Relaxed structures: Y3Sc3RhSi2

In Y3Sc3RhSi2, every Rh atom was replaced by Cu, Pt or Au. Each began in the structure of Y3Sc3RhSi2, and the atoms and the lattice relaxed within its symmetry.

Y3Sc3RhSi2 (P-62m), relaxed in vdW-DF3-opt2 (Quantum ESPRESSO):
{"group": "P-62m", "cell": {"a": 7.418, "c": 4.157}, "sites": [["Rh", "1a", 0, 0, 0], ["Sc", "3g", 0, 0.7572, 0.5], ["Si", "2d", "1/3", "2/3", 0.5], ["Y", "3f", 0, 0.415, 0]]}

Y3Sc3RhSi2 (P-62m), relaxed in WC (SIESTA):
{"group": "P-62m", "cell": {"a": 7.404, "c": 4.142}, "sites": [["Rh", "1a", 0, 0, 0], ["Sc", "3g", 0, 0.757, 0.5], ["Si", "2d", "1/3", "2/3", 0.5], ["Y", "3f", 0, 0.4156, 0]]}

Y3Sc3CuSi2 (P-62m), relaxed in vdW-DF3-opt2 (Quantum ESPRESSO):
{"group": "P-62m", "cell": {"a": 7.416, "c": 4.154}, "sites": [["Cu", "1a", 0, 0, 0], ["Sc", "3g", 0, 0.7432, 0.5], ["Si", "2d", "1/3", "2/3", 0.5], ["Y", "3f", 0, 0.4012, 0]]}

Y3Sc3CuSi2 (P-62m), relaxed in r2SCAN (our DFT code):
{"group": "P-62m", "cell": {"a": 7.485, "c": 4.194}, "sites": [["Cu", "1a", 0, 0, 0], ["Sc", "3g", 0, 0.7418, 0.5], ["Si", "2d", "1/3", "2/3", 0.5], ["Y", "3f", 0, 0.3981, 0]]}

Y3Sc3CuSi2 (P-62m), relaxed in WC (SIESTA):
{"group": "P-62m", "cell": {"a": 7.405, "c": 4.134}, "sites": [["Cu", "1a", 0, 0, 0], ["Sc", "3g", 0, 0.7461, 0.5], ["Si", "2d", "1/3", "2/3", 0.5], ["Y", "3f", 0, 0.4041, 0]]}

Y3Sc3PtSi2 (P-62m), relaxed in vdW-DF3-opt2 (Quantum ESPRESSO):
{"group": "P-62m", "cell": {"a": 7.42, "c": 4.191}, "sites": [["Pt", "1a", 0, 0, 0], ["Sc", "3g", 0, 0.7526, 0.5], ["Si", "2d", "1/3", "2/3", 0.5], ["Y", "3f", 0, 0.4112, 0]]}

Y3Sc3PtSi2 (P-62m), relaxed in r2SCAN (our DFT code):
{"group": "P-62m", "cell": {"a": 7.474, "c": 4.237}, "sites": [["Pt", "1a", 0, 0, 0], ["Sc", "3g", 0, 0.7523, 0.5], ["Si", "2d", "1/3", "2/3", 0.5], ["Y", "3f", 0, 0.4075, 0]]}

Y3Sc3AuSi2 (P-62m), relaxed in vdW-DF3-opt2 (Quantum ESPRESSO):
{"group": "P-62m", "cell": {"a": 7.461, "c": 4.223}, "sites": [["Au", "1a", 0, 0, 0], ["Sc", "3g", 0, 0.7409, 0.5], ["Si", "2d", "1/3", "2/3", 0.5], ["Y", "3f", 0, 0.4068, 0]]}

Y3Sc3AuSi2 (P-62m), relaxed in r2SCAN (our DFT code):
{"group": "P-62m", "cell": {"a": 7.522, "c": 4.262}, "sites": [["Au", "1a", 0, 0, 0], ["Sc", "3g", 0, 0.7405, 0.5], ["Si", "2d", "1/3", "2/3", 0.5], ["Y", "3f", 0, 0.4021, 0]]}
